Relaxed point defects in La2SrAl2O7 (Cmcm)

Each is one defect in a periodic cell, named by the atoms that it adds and removes. Nearby atoms may have rearranged, and its site needn't be the most stable one. Unless it was free, the lattice is the bulk crystal's, which may come from another functional.

One O vacancy (Al16La16O55Sr8, charge +2), relaxed in r2SCAN:
95
Lattice="0 0 10.6807 2.668 -10.0503 5.3404 10.6722 0 5.3404" pbc="T T T"
O 1.315 -3.131 2.676
O 2.64 -5.012 4.041
Al 2.678 -3.113 3.997
O 2.744 -1.185 3.959
La 5.337 -1.371 4.056
O 3.986 -6.929 5.342
O 1.313 -3.1 5.327
O 4.03 -3.137 5.329
O 6.644 -3.139 5.33
O 5.34 -8.901 6.675
La 2.672 -8.653 6.674
Al 5.334 -6.978 6.676
O 5.338 -5.05 6.674
La 2.641 -5.006 6.675
La 8.033 -4.993 6.677
Al 5.339 -3.128 6.675
Al 10.663 -3.1 6.674
Sr 2.668 -1.36 6.676
Sr 8.007 -1.346 6.677
O 5.343 -1.067 6.67
O 10.679 -1.051 6.672
O 9.318 -6.952 8.001
O 3.986 -6.929 8.009
O 6.692 -6.933 8.007
O 1.311 -3.1 8.023
O 4.029 -3.137 8.02
O 6.643 -3.139 8.021
O 9.36 -3.099 8.022
La 5.335 -5.054 9.243
Sr 5.338 -8.729 9.323
Sr 10.67 -8.712 9.341
O 2.639 -5.012 9.31
O 8.033 -5.013 9.309
La 10.674 -5.049 9.344
Al 7.996 -3.112 9.349
La 5.335 -1.369 9.285
O 2.705 -8.963 9.41
O 7.969 -8.959 9.423
Al 2.674 -6.91 9.353
Al 8 -6.905 9.355
Al 2.677 -3.113 9.351
La 10.679 -1.395 9.35
O 2.744 -1.185 9.393
O 7.928 -1.183 9.39
O 9.314 -6.901 10.694
O 12.026 -6.947 10.69
O 4.035 -6.782 10.734
O 6.639 -6.783 10.735
O 4.065 -3.27 10.717
O 6.608 -3.27 10.717
O 1.316 -3.131 10.674
O 9.355 -3.132 10.672
O 5.337 -8.946 12.015
O 10.633 -8.904 12.014
La 2.613 -8.683 12.017
La 8.065 -8.664 12.022
Al 5.335 -7.154 12.017
Al 10.683 -6.968 12.016
La 2.563 -4.996 12.016
La 8.11 -4.989 12.014
O 10.693 -5.032 12.016
Al 10.68 -3.102 12.014
Al 5.336 -2.901 12.015
Sr 2.64 -1.338 12.017
Sr 8.025 -1.34 12.016
O 5.337 -1.064 12.012
O 10.655 -1.062 12.013
O 9.314 -6.901 13.338
O 12.028 -6.948 13.341
O 4.035 -6.782 13.298
O 6.64 -6.781 13.297
O 4.064 -3.27 13.312
O 6.607 -3.272 13.314
O 9.355 -3.132 13.357
O 2.705 -8.964 14.625
O 7.969 -8.96 14.618
O 7.927 -1.183 14.641
Sr 5.339 -8.729 14.707
Sr 10.671 -8.712 14.688
Al 2.673 -6.911 14.679
Al 8 -6.906 14.677
O 8.034 -5.014 14.724
La 10.675 -5.05 14.687
Al 7.996 -3.113 14.681
La 10.678 -1.397 14.679
La 5.336 -5.053 14.787
O 9.317 -6.953 16.032
O 6.692 -6.934 16.025
O 12.033 -6.905 16.034
O 9.36 -3.098 16.008
O 10.713 -8.904 17.356
La 8.002 -8.633 17.36
Al 10.668 -6.97 17.356
O 10.651 -5.035 17.355
O 12.033 -6.904 18.678

One O vacancy (Al16La16O55Sr8, charge +1, atomic moments summing to 0.4 μB), relaxed in r2SCAN:
95
Lattice="0 0 10.6807 2.668 -10.0503 5.3404 10.6722 0 5.3404" pbc="T T T"
O 1.315 -3.13 2.678
O 2.658 -5.013 4.019
Al 2.672 -3.103 4.002
La 5.338 -1.38 4.045
O 2.706 -1.17 3.982
O 3.984 -6.927 5.345
O 1.312 -3.116 5.328
O 4.027 -3.133 5.33
O 6.647 -3.135 5.33
O 5.342 -8.9 6.677
La 2.671 -8.658 6.672
Al 5.336 -6.966 6.675
La 2.66 -5.004 6.674
O 5.338 -5.047 6.675
La 8.014 -4.998 6.675
Al 5.338 -3.137 6.675
Al 10.669 -3.119 6.674
Sr 2.666 -1.351 6.674
Sr 8.009 -1.343 6.674
O 5.342 -1.063 6.674
O 10.677 -1.055 6.675
O 3.983 -6.927 8.005
O 6.694 -6.93 8.004
O 9.318 -6.938 8.001
O 1.31 -3.116 8.022
O 4.027 -3.133 8.02
O 6.646 -3.136 8.02
O 9.361 -3.116 8.02
Sr 5.336 -8.722 9.333
Sr 10.67 -8.713 9.346
Al 2.671 -6.919 9.349
La 5.336 -5.052 9.313
La 10.673 -5.05 9.347
O 2.658 -5.013 9.329
O 8.016 -5.013 9.329
Al 2.672 -3.103 9.347
Al 8.001 -3.102 9.346
La 5.338 -1.379 9.308
La 10.676 -1.392 9.349
O 2.684 -8.979 9.378
O 7.987 -8.978 9.383
Al 8.003 -6.915 9.35
O 2.705 -1.17 9.367
O 7.966 -1.168 9.365
O 4.009 -6.861 10.712
O 6.665 -6.861 10.713
O 9.314 -6.911 10.691
O 12.027 -6.934 10.69
O 4.045 -3.193 10.694
O 6.629 -3.194 10.695
O 1.316 -3.131 10.673
O 9.356 -3.13 10.672
O 5.338 -8.928 12.017
O 10.651 -8.899 12.016
La 2.636 -8.673 12.013
La 8.043 -8.664 12.015
Al 5.336 -7.089 12.017
Al 10.677 -6.96 12.016
La 2.632 -4.998 12.015
La 8.04 -4.993 12.015
O 10.684 -5.037 12.016
Al 10.675 -3.121 12.015
Al 5.336 -2.963 12.015
Sr 2.649 -1.336 12.014
Sr 8.018 -1.337 12.013
O 5.337 -1.069 12.014
O 10.661 -1.063 12.016
O 4.009 -6.862 13.32
O 6.665 -6.86 13.32
O 9.314 -6.911 13.34
O 12.029 -6.934 13.341
O 4.044 -3.191 13.335
O 6.627 -3.193 13.336
O 9.356 -3.13 13.358
O 7.987 -8.977 14.649
O 2.683 -8.979 14.654
Sr 5.337 -8.723 14.701
Sr 10.671 -8.712 14.688
Al 2.671 -6.919 14.683
Al 8.003 -6.915 14.682
La 5.336 -5.051 14.717
La 10.674 -5.05 14.686
O 8.016 -5.013 14.702
Al 8.001 -3.102 14.684
La 10.675 -1.393 14.687
O 7.966 -1.168 14.663
O 6.693 -6.93 16.027
O 9.318 -6.937 16.031
O 12.032 -6.912 16.032
O 9.36 -3.116 16.01
O 10.698 -8.899 17.357
La 8.004 -8.645 17.355
Al 10.672 -6.96 17.356
O 10.66 -5.037 17.357
O 12.033 -6.913 18.681

One Sr vacancy (Al16La16O56Sr7, charge -2), relaxed in r2SCAN:
95
Lattice="0 0 10.6807 2.668 -10.0503 5.3404 10.6722 0 5.3404" pbc="T T T"
O 1.309 -3.163 2.671
O 2.663 -1.167 3.878
O 2.656 -5.011 4.013
Al 2.666 -3.065 4.031
La 5.276 -1.395 4.054
O 3.984 -6.928 5.342
O 1.282 -3.167 5.301
O 4.052 -3.168 5.301
O 6.662 -3.148 5.332
O 5.344 -8.893 6.675
La 2.677 -8.652 6.668
Al 5.331 -6.961 6.673
O 5.341 -5.044 6.673
La 7.994 -4.992 6.673
La 2.664 -4.888 6.672
Al 5.317 -3.083 6.673
Al 10.673 -3.122 6.672
Sr 8.024 -1.335 6.671
O 5.456 -1.078 6.672
O 10.691 -1.056 6.673
O 3.984 -6.929 8.005
O 6.695 -6.925 8
O 9.314 -6.939 8.004
O 1.281 -3.167 8.046
O 4.053 -3.171 8.046
O 6.661 -3.149 8.015
O 9.368 -3.121 8.018
Sr 10.673 -8.721 9.345
Al 2.668 -6.911 9.343
Al 8.005 -6.92 9.348
O 2.655 -5.012 9.332
La 5.332 -5.041 9.335
O 8.021 -5.011 9.336
Al 2.667 -3.067 9.315
Al 8.008 -3.076 9.342
La 5.276 -1.396 9.292
O 8.004 -1.15 9.34
O 2.688 -8.994 9.363
O 7.98 -9 9.363
Sr 5.334 -8.742 9.388
La 10.68 -5.04 9.351
La 10.736 -1.389 9.393
O 2.666 -1.169 9.463
O 3.981 -6.877 10.682
O 6.698 -6.894 10.681
O 9.312 -6.943 10.692
O 12.025 -6.929 10.681
O 1.31 -3.164 10.675
O 4.023 -3.163 10.674
O 6.644 -3.124 10.662
O 9.352 -3.144 10.671
O 10.718 -8.903 12.015
O 5.332 -8.793 12.014
La 2.763 -8.705 12.009
La 7.918 -8.71 12.014
Al 10.67 -6.974 12.014
Al 5.341 -6.92 12.014
La 2.662 -4.991 12.013
O 5.359 -5.03 12.015
La 8.024 -4.995 12.012
O 10.662 -5.047 12.015
Al 5.337 -3.122 12.013
Al 10.693 -3.078 12.013
Sr 2.664 -1.35 12.011
Sr 7.985 -1.339 12.011
O 5.318 -1.068 12.013
O 10.549 -1.072 12.013
O 3.982 -6.879 13.347
O 6.7 -6.894 13.346
O 9.314 -6.943 13.337
O 12.027 -6.93 13.345
O 4.022 -3.161 13.353
O 6.644 -3.123 13.365
O 9.352 -3.143 13.356
Sr 5.336 -8.743 14.643
La 10.74 -1.391 14.64
O 2.689 -8.994 14.66
O 7.981 -9.001 14.669
Sr 10.671 -8.722 14.686
Al 2.668 -6.91 14.685
Al 8.007 -6.922 14.68
La 5.332 -5.038 14.693
O 8.021 -5.011 14.688
La 10.679 -5.04 14.678
Al 8.008 -3.076 14.684
O 8.005 -1.15 14.683
O 6.694 -6.925 16.026
O 9.312 -6.938 16.025
O 12.03 -6.938 16.03
O 9.368 -3.122 16.008
O 10.634 -8.905 17.355
La 7.995 -8.672 17.352
Al 10.678 -6.978 17.354
O 10.652 -5.054 17.355
O 12.033 -6.938 18.676

One La vacancy (Al16La15O56Sr8, charge -3), loosely relaxed in r2SCAN:
95
Lattice="0 0 10.6807 2.668 -10.0503 5.3404 10.6722 0 5.3404" pbc="T T T"
O 1.327 -3.194 2.683
O 2.691 -5.02 4.027
Al 2.662 -3.113 4.012
La 5.335 -1.392 3.997
O 2.648 -1.152 3.979
O 4.038 -6.884 5.308
O 1.305 -3.115 5.316
O 4.026 -3.103 5.319
O 6.649 -3.105 5.331
O 5.606 -8.903 6.674
Al 5.302 -7.019 6.673
La 2.663 -5.195 6.673
O 5.337 -5.019 6.672
La 7.992 -4.999 6.673
Al 5.324 -3.116 6.673
Al 10.669 -3.145 6.673
Sr 2.641 -1.361 6.674
Sr 8.056 -1.294 6.674
O 10.68 -1.255 6.674
O 5.312 -1.067 6.668
O 4.039 -6.885 8.039
O 6.706 -6.879 8.002
O 9.322 -6.918 8.009
O 9.341 -3.17 8.024
O 1.303 -3.115 8.03
O 4.025 -3.102 8.025
O 6.649 -3.105 8.014
O 7.999 -8.995 9.347
Sr 5.288 -8.71 9.293
Al 2.669 -7.005 9.298
Al 8 -6.913 9.345
La 5.309 -5.075 9.326
O 2.689 -5.02 9.318
Al 2.662 -3.114 9.333
Al 8.008 -3.094 9.343
La 5.334 -1.389 9.341
La 10.678 -1.334 9.25
O 8.028 -1.14 9.324
Sr 10.712 -8.698 9.391
La 10.697 -5.054 9.362
O 7.975 -5.002 9.36
O 2.647 -1.152 9.367
O 2.666 -8.986 9.542
O 11.971 -6.874 10.646
O 3.988 -6.885 10.691
O 6.676 -6.933 10.681
O 9.295 -6.874 10.686
O 1.327 -3.194 10.663
O 4.023 -3.121 10.669
O 6.653 -3.092 10.667
O 9.353 -3.117 10.668
O 5.308 -8.905 12.012
O 10.405 -8.895 12.012
La 2.675 -8.677 12.015
La 8.008 -8.663 12.016
Al 5.331 -6.962 12.014
Al 10.701 -7.01 12.013
La 2.661 -5.033 12.013
O 5.367 -5.021 12.012
La 8.028 -5.003 12.014
O 10.664 -5.021 12.013
Al 5.338 -3.114 12.013
Al 10.681 -3.096 12.012
Sr 2.615 -1.309 12.013
Sr 8.026 -1.33 12.013
O 5.344 -1.069 12.009
O 10.669 -1.083 12.012
O 3.99 -6.885 13.336
O 6.678 -6.932 13.344
O 9.296 -6.875 13.341
O 11.973 -6.876 13.378
O 4.022 -3.122 13.355
O 6.653 -3.093 13.358
O 9.353 -3.116 13.358
O 2.665 -8.986 14.488
Sr 10.711 -8.698 14.633
O 7.999 -8.994 14.686
Sr 5.288 -8.71 14.732
Al 2.669 -7.004 14.728
Al 8 -6.913 14.681
La 5.31 -5.075 14.699
La 10.696 -5.054 14.663
O 7.977 -5.002 14.667
Al 8.008 -3.093 14.683
O 8.028 -1.14 14.702
La 10.679 -1.335 14.774
O 6.704 -6.88 16.024
O 9.321 -6.918 16.018
O 12.027 -6.884 16.029
O 9.341 -3.169 16.001
O 10.694 -8.89 17.353
La 8 -8.662 17.356
Al 10.676 -6.954 17.353
O 10.647 -5.045 17.353
O 12.029 -6.882 18.676

One Al vacancy (Al15La16O56Sr8, charge -3), loosely relaxed in r2SCAN:
95
Lattice="0 0 10.6807 2.668 -10.0503 5.3404 10.6722 0 5.3404" pbc="T T T"
O 1.281 -3.136 2.693
La 5.338 -1.486 3.787
O 2.635 -5.034 4.047
Al 2.634 -3.092 4.042
O 2.604 -1.133 4.012
O 1.315 -3.125 5.349
O 4.01 -3.117 5.35
O 3.97 -6.926 5.357
O 6.661 -3.131 5.353
O 5.311 -8.89 6.678
La 2.681 -8.667 6.674
Al 5.324 -6.924 6.677
La 2.701 -5.007 6.675
O 5.319 -5.024 6.677
La 7.966 -4.994 6.676
Al 5.332 -3.078 6.676
Al 10.675 -3.147 6.676
Sr 2.695 -1.328 6.675
Sr 7.968 -1.337 6.675
O 5.338 -1.061 6.675
O 10.669 -1.059 6.676
O 3.969 -6.927 7.996
O 6.682 -6.897 8.006
O 9.337 -6.915 8.008
O 1.313 -3.125 8.004
O 4.009 -3.116 8.001
O 6.659 -3.131 8.001
O 9.357 -3.133 8.004
O 2.657 -9.003 9.331
O 8.007 -8.989 9.328
Sr 5.344 -8.705 9.328
Sr 10.655 -8.722 9.343
Al 2.664 -6.927 9.344
La 10.67 -5.072 9.347
O 2.635 -5.034 9.305
O 8.035 -5.032 9.32
Al 2.634 -3.092 9.309
Al 8.037 -3.096 9.314
O 2.602 -1.133 9.337
O 8.072 -1.143 9.333
Al 8.009 -6.93 9.355
La 10.677 -1.38 9.353
La 5.339 -4.963 9.454
La 5.337 -1.486 9.565
O 3.928 -3.154 10.578
O 6.739 -3.155 10.579
O 3.97 -6.971 10.676
O 6.703 -6.963 10.682
O 12.021 -6.957 10.695
O 9.331 -6.935 10.681
O 1.283 -3.136 10.66
O 9.391 -3.142 10.662
O 5.349 -8.92 12.018
O 10.651 -8.914 12.018
La 2.636 -8.652 12.014
La 8.031 -8.699 12.018
Al 5.339 -7.024 12.017
Al 10.656 -6.951 12.016
O 5.331 -5.195 12.017
O 10.716 -5.05 12.017
La 2.867 -4.859 12.015
La 7.807 -4.876 12.017
Al 10.673 -3.149 12.016
Sr 2.746 -1.387 12.015
Sr 7.925 -1.394 12.015
O 10.664 -1.05 12.017
O 5.335 -0.776 12.015
O 12.022 -6.957 13.337
O 3.97 -6.972 13.358
O 6.703 -6.961 13.352
O 9.333 -6.935 13.353
O 9.39 -3.142 13.37
O 3.927 -3.155 13.453
O 6.739 -3.157 13.455
La 5.34 -4.962 14.579
O 2.657 -9.003 14.703
O 8.008 -8.989 14.705
Sr 5.345 -8.706 14.708
Sr 10.656 -8.721 14.693
Al 2.663 -6.927 14.69
Al 8.009 -6.931 14.678
La 10.669 -5.073 14.684
O 8.036 -5.033 14.714
Al 8.038 -3.096 14.72
La 10.678 -1.381 14.684
O 8.071 -1.143 14.697
O 6.682 -6.897 16.027
O 9.337 -6.916 16.026
O 12.02 -6.934 16.015
O 9.357 -3.132 16.028
O 10.718 -8.899 17.359
La 8.01 -8.582 17.357
Al 10.697 -6.931 17.357
O 10.653 -5.041 17.357
O 12.02 -6.934 18.698

One Al vacancy (Al15La16O56Sr8, charge -2, atomic moments summing to 0.9 μB), loosely relaxed in r2SCAN:
95
Lattice="0 0 10.6807 2.668 -10.0503 5.3404 10.6722 0 5.3404" pbc="T T T"
O 1.285 -3.139 2.691
La 5.334 -1.472 3.818
O 2.64 -5.034 4.041
Al 2.634 -3.1 4.045
O 2.621 -1.143 4.009
O 1.313 -3.125 5.346
O 3.972 -6.925 5.354
O 4.011 -3.122 5.352
O 6.661 -3.127 5.352
O 5.324 -8.891 6.672
La 2.677 -8.666 6.676
Al 5.324 -6.927 6.675
La 2.697 -5.012 6.676
O 5.326 -5.027 6.674
La 7.969 -4.999 6.681
Al 5.331 -3.085 6.677
Al 10.675 -3.142 6.676
Sr 2.691 -1.33 6.677
Sr 7.975 -1.332 6.68
O 5.34 -1.066 6.674
O 10.675 -1.058 6.676
O 3.972 -6.925 7.997
O 6.684 -6.898 8.003
O 9.332 -6.913 8.005
O 1.315 -3.124 8.004
O 4.014 -3.118 8.003
O 6.664 -3.133 8.003
O 9.359 -3.128 8.009
O 2.657 -9.003 9.333
O 8.006 -8.996 9.33
Sr 5.344 -8.705 9.324
Sr 10.658 -8.718 9.34
Al 2.665 -6.93 9.344
La 10.674 -5.072 9.349
O 2.641 -5.03 9.313
O 8.028 -5.032 9.326
Al 2.633 -3.09 9.307
Al 8.042 -3.105 9.315
O 8.048 -1.154 9.35
O 2.618 -1.137 9.341
Al 8.008 -6.929 9.354
La 5.332 -4.973 9.443
La 10.678 -1.382 9.352
La 5.325 -1.475 9.538
O 3.93 -3.158 10.576
O 6.733 -3.145 10.583
O 3.971 -6.964 10.676
O 6.702 -6.963 10.68
O 12.02 -6.951 10.693
O 9.327 -6.936 10.682
O 1.285 -3.136 10.659
O 9.386 -3.144 10.666
O 5.344 -8.92 12.013
O 10.653 -8.909 12.021
La 2.639 -8.655 12.012
La 8.028 -8.7 12.02
Al 5.337 -7.028 12.011
Al 10.657 -6.95 12.017
O 5.34 -5.187 12.02
O 10.706 -5.048 12.018
La 2.846 -4.874 12.017
La 7.837 -4.899 12.015
Al 10.672 -3.146 12.017
Sr 2.746 -1.389 12.017
Sr 7.93 -1.39 12.019
O 10.661 -1.051 12.014
O 5.342 -0.783 12.027
O 6.7 -6.958 13.347
O 12.023 -6.947 13.34
O 3.972 -6.961 13.353
O 9.326 -6.93 13.351
O 9.389 -3.139 13.372
O 6.741 -3.178 13.462
O 3.931 -3.149 13.456
La 5.331 -4.971 14.584
O 2.662 -8.999 14.698
O 8.006 -8.996 14.708
Sr 5.343 -8.705 14.701
Sr 10.657 -8.718 14.69
Al 2.663 -6.93 14.689
Al 8.006 -6.93 14.673
La 10.679 -5.063 14.683
O 8.022 -5.025 14.704
Al 8.047 -3.084 14.725
La 10.679 -1.379 14.683
O 8.053 -1.143 14.695
O 6.684 -6.899 16.022
O 9.327 -6.905 16.021
O 12.019 -6.928 16.016
O 9.357 -3.13 16.031
O 10.699 -8.892 17.347
La 8.009 -8.592 17.361
Al 10.696 -6.928 17.356
O 10.654 -5.039 17.356
O 12.022 -6.931 18.694

One interstitial Sr atom (Al16La16O56Sr9, charge +2), loosely relaxed in r2SCAN:
97
Lattice="0 0 10.6807 2.668 -10.0503 5.3404 10.6722 0 5.3404" pbc="T T T"
O 1.306 -3.213 2.679
La 5.022 -1.534 3.718
Al 2.597 -3.183 4.009
O 2.63 -1.211 3.955
O 2.661 -5.037 4.064
O 1.294 -3.155 5.337
O 4.011 -3.115 5.295
O 6.638 -2.765 5.328
Sr 6.762 -0.019 5.343
O 3.995 -6.922 5.355
O 5.408 -4.995 6.57
O 5.335 -8.902 6.695
La 2.682 -8.687 6.7
Al 5.348 -6.953 6.675
La 2.665 -5.023 6.681
La 8.018 -5.048 6.714
Al 10.709 -3.181 6.665
Al 5.349 -3.086 6.655
Sr 2.651 -1.37 6.695
O 10.709 -1.111 6.732
O 5.243 -1.009 6.876
Sr 8.266 -1.533 6.983
O 3.995 -6.876 7.985
O 6.692 -6.878 8.027
O 9.338 -6.909 8
O 1.3 -3.196 7.997
O 4.028 -3.191 7.987
O 6.69 -3.199 8.035
O 9.405 -3.249 8.089
Sr 10.936 -8.553 9.038
O 7.904 -9.073 9.154
O 2.69 -8.99 9.331
Sr 5.321 -8.713 9.315
Al 2.66 -6.922 9.322
La 5.34 -5.069 9.318
Al 2.672 -3.129 9.32
O 2.667 -1.188 9.313
Al 8.015 -7.005 9.381
La 10.677 -5.066 9.35
O 2.659 -5.028 9.351
Al 8.021 -3.163 9.423
La 5.324 -1.411 9.352
La 10.718 -1.398 9.384
O 8.047 -1.203 9.386
O 8.071 -5.092 9.484
O 4.028 -3.155 10.627
O 1.316 -3.144 10.65
O 9.315 -7.305 10.702
O 6.685 -6.978 10.73
O 12.025 -6.977 10.654
O 3.975 -6.929 10.669
O 6.658 -3.157 10.674
O 9.356 -3.129 10.712
O 10.605 -5.111 11.923
Al 5.331 -3.187 11.946
Sr 2.604 -1.361 11.945
La 2.72 -8.664 11.971
Al 10.662 -7.029 11.998
Al 5.274 -6.899 12.001
La 2.649 -5.02 11.972
O 5.348 -5.044 11.958
La 8 -4.97 12.041
Al 10.657 -3.172 12.016
Sr 8.008 -1.339 12.003
O 5.282 -1.113 11.983
O 10.682 -1.069 12.019
O 5.301 -8.87 12.069
O 10.851 -8.992 12.151
La 7.704 -8.545 12.317
O 3.99 -6.862 13.341
O 12.023 -6.896 13.314
O 3.951 -3.226 13.283
O 9.269 -6.898 13.357
O 6.628 -6.844 13.422
O 9.349 -3.204 13.376
O 6.618 -3.132 13.358
O 2.715 -8.972 14.632
O 8.208 -1.083 14.56
O 7.961 -8.983 14.713
Sr 5.278 -8.727 14.747
Sr 10.669 -8.727 14.698
Al 2.709 -6.909 14.684
La 5.318 -5.071 14.705
La 10.679 -5.052 14.67
Al 7.99 -3.043 14.717
La 10.688 -1.401 14.652
Al 7.992 -6.854 14.761
O 7.914 -4.962 14.801
O 9.314 -6.903 16.023
O 12.024 -6.937 15.983
O 9.35 -3.112 16.047
O 6.698 -6.956 16.068
O 10.69 -8.874 17.307
La 7.994 -8.673 17.339
Al 10.681 -6.928 17.283
O 10.68 -5.052 17.289
O 12.082 -6.86 18.61

One interstitial La atom (Al16La17O56Sr8, charge +3), loosely relaxed in r2SCAN:
97
Lattice="0 0 10.6807 2.668 -10.0503 5.3404 10.6722 0 5.3404" pbc="T T T"
O 1.277 -3.121 2.706
O 2.632 -5.047 3.94
La 5.222 -1.415 3.911
Al 2.697 -3.199 3.974
O 2.672 -1.224 4.039
O 4.019 -6.868 5.254
O 3.99 -3.218 5.309
O 6.579 -3.212 5.259
O 1.344 -3.25 5.395
La 2.957 -8.568 6.356
La 7.727 -1.545 6.362
O 10.713 -1.018 6.466
O 5.354 -8.882 6.606
O 5.314 -1.124 6.596
Al 5.368 -6.911 6.664
O 5.307 -5.055 6.716
La 7.973 -5.071 6.676
La 2.649 -5.026 6.679
Al 5.243 -3.207 6.659
Al 10.635 -3.096 6.697
Sr 2.697 -1.364 6.715
O 3.955 -6.976 7.943
O 6.638 -3.096 7.941
O 9.285 -6.962 8.023
O 6.673 -6.928 7.993
O 1.28 -3.151 8.037
O 3.983 -3.154 8.011
O 9.306 -2.768 7.995
O 2.57 -5.095 9.225
O 8.046 -4.977 9.239
O 7.944 -9.02 9.335
Sr 5.31 -8.716 9.347
Sr 10.626 -8.736 9.309
Al 2.625 -7.006 9.312
Al 7.987 -6.927 9.329
La 5.293 -5.077 9.337
Al 2.625 -3.146 9.329
Al 7.985 -3.065 9.324
O 2.618 -1.19 9.346
La 10.648 -5.124 9.361
La 5.277 -1.409 9.383
O 7.789 -1.091 9.438
O 2.751 -9.058 9.564
La 10.948 -1.546 9.632
O 3.95 -6.887 10.643
O 3.971 -3.212 10.641
O 6.619 -3.192 10.621
O 12.022 -6.959 10.677
O 6.675 -6.886 10.651
O 9.296 -6.904 10.691
O 1.267 -3.216 10.677
O 9.376 -3.179 10.667
O 10.448 -9.061 11.871
O 5.337 -8.901 11.968
La 2.654 -8.673 12.013
La 7.95 -8.675 11.966
Al 5.298 -6.958 11.974
Al 10.65 -7.048 12.032
O 5.316 -5.058 12.004
La 2.638 -5.024 11.97
La 7.968 -5.04 11.974
Al 5.309 -3.174 11.974
Sr 2.638 -1.384 11.969
Sr 7.97 -1.359 12.001
O 5.277 -1.103 11.983
O 10.694 -1.111 12.027
O 10.71 -5.13 12.115
Al 10.653 -3.238 12.076
O 11.994 -7.332 13.328
O 3.946 -6.933 13.28
O 6.655 -6.934 13.305
O 3.992 -3.164 13.32
O 9.333 -3.16 13.342
O 6.619 -3.148 13.302
Sr 11.944 -10.007 13.395
O 9.291 -6.997 13.358
O 2.681 -8.971 14.633
Sr 5.363 -8.724 14.596
Al 2.641 -6.901 14.597
La 5.309 -5.086 14.621
O 7.975 -5.038 14.604
Al 7.966 -3.181 14.576
La 10.693 -1.415 14.637
O 7.917 -8.985 14.734
Al 7.93 -6.912 14.659
La 10.63 -5.053 14.709
O 7.934 -1.218 14.681
Sr 10.347 -8.563 14.994
O 6.663 -6.874 16.014
O 11.949 -6.886 16.028
O 9.286 -3.157 16.006
O 9.232 -6.846 16.085
O 10.62 -8.891 17.39
La 7.923 -8.695 17.39
Al 10.623 -6.929 17.417
O 10.555 -4.997 17.471
O 11.983 -6.917 18.67

One interstitial La atom (Al16La17O56Sr8, charge +2, atomic moments summing to 0.6 μB), loosely relaxed in r2SCAN:
97
Lattice="0 0 10.6807 2.668 -10.0503 5.3404 10.6722 0 5.3404" pbc="T T T"
O 1.278 -3.085 2.697
O 2.62 -5.04 3.932
La 5.225 -1.412 3.919
Al 2.698 -3.194 3.982
O 2.729 -1.232 4.08
O 4.018 -6.858 5.259
O 3.997 -3.245 5.318
O 6.582 -3.205 5.266
O 1.348 -3.254 5.395
La 2.973 -8.611 6.337
O 10.583 -1.102 6.288
La 7.762 -1.52 6.384
O 5.397 -8.877 6.57
O 5.315 -1.122 6.587
Al 5.368 -6.918 6.663
O 5.312 -5.06 6.736
La 7.973 -5.068 6.674
La 2.646 -5.044 6.689
Al 5.255 -3.207 6.663
Al 10.62 -3.088 6.675
Sr 2.703 -1.371 6.729
O 6.648 -3.094 7.938
O 3.957 -7.006 7.952
O 9.28 -6.964 8.019
O 6.672 -6.94 7.993
O 1.287 -3.163 8.03
O 3.994 -3.151 8.017
O 9.313 -2.764 7.996
O 2.587 -5.098 9.21
O 8.043 -4.979 9.233
O 7.95 -9.016 9.339
Sr 5.268 -8.745 9.324
Sr 10.629 -8.732 9.31
Al 2.615 -7.012 9.336
Al 7.981 -6.936 9.326
La 5.292 -5.084 9.341
Al 2.627 -3.15 9.331
Al 7.991 -3.056 9.32
La 10.646 -5.111 9.357
La 5.291 -1.408 9.372
O 2.63 -1.196 9.354
O 7.788 -1.092 9.429
O 2.649 -8.959 9.722
La 10.978 -1.513 9.656
O 6.671 -6.888 10.648
O 3.971 -3.221 10.647
O 6.618 -3.186 10.62
O 12.018 -6.953 10.675
O 3.957 -6.851 10.654
O 9.296 -6.906 10.687
O 1.269 -3.245 10.669
O 9.369 -3.19 10.667
O 10.446 -9.057 11.876
O 5.324 -8.906 11.963
La 2.639 -8.668 12.038
La 7.948 -8.677 11.958
Al 10.658 -7.057 12.031
Al 5.3 -6.96 11.973
O 5.339 -5.053 12.02
La 2.627 -5.017 11.976
La 7.966 -5.044 11.971
Al 5.307 -3.166 11.978
Sr 2.596 -1.357 11.997
Sr 7.973 -1.358 11.998
O 5.269 -1.105 11.967
O 10.693 -1.121 12.035
O 10.707 -5.132 12.111
Al 10.653 -3.241 12.069
O 12 -7.315 13.33
O 6.658 -6.96 13.298
O 3.954 -6.917 13.291
O 3.992 -3.163 13.324
O 9.328 -3.17 13.335
O 6.618 -3.126 13.304
Sr 12.051 -10.006 13.395
O 9.293 -7.001 13.352
O 2.694 -8.96 14.628
Sr 5.37 -8.726 14.591
Al 2.638 -6.894 14.605
La 5.315 -5.085 14.616
O 7.95 -5.046 14.569
Al 7.962 -3.186 14.58
La 10.679 -1.416 14.62
O 7.926 -8.983 14.743
Al 7.933 -6.918 14.653
La 10.632 -5.061 14.701
O 7.951 -1.217 14.693
Sr 10.382 -8.579 14.97
O 6.665 -6.856 16.008
O 11.929 -6.821 16.04
O 9.258 -3.231 15.996
O 9.236 -6.844 16.074
O 10.612 -8.886 17.383
La 7.917 -8.694 17.378
Al 10.62 -6.919 17.415
O 10.546 -4.988 17.503
O 11.977 -6.916 18.678
